Relaxed crystal structures

Cs6CdBr6Cl2 (Fm-3m), relaxed in r2SCAN+rVV10:
{"group": "Fm-3m", "cell": {"a": 14.007}, "sites": [["Cs", "24d", 0, 0.25, 0.25], ["Cd", "4a", 0, 0, 0], ["Br", "24e", 0.2013, 0, 0], ["Cl", "8c", 0.25, 0.25, 0.25]]}

Cs3Sb2Br6Cl3 (P-3m1), relaxed in r2SCAN+rVV10:
{"group": "P-3m1", "cell": {"a": 7.717, "c": 9.434}, "sites": [["Cs", "1a", 0, 0, 0], ["Cs", "2d", "1/3", "2/3", 0.6765], ["Sb", "2d", "1/3", "2/3", 0.1806], ["Cl", "3e", 0.5, 0, 0], ["Br", "6i", 0.1669, 0.8331, 0.3354]]}

Cs3Sb2Br9 (P-3m1), relaxed in r2SCANh:
{"group": "P-3m1", "cell": {"a": 7.978, "c": 9.779}, "sites": [["Cs", "1a", 0, 0, 0], ["Cs", "2d", "1/3", "2/3", 0.671], ["Sb", "2d", "1/3", "2/3", 0.1886], ["Br", "3e", 0.5, 0, 0], ["Br", "6i", 0.172, 0.828, 0.337]]}
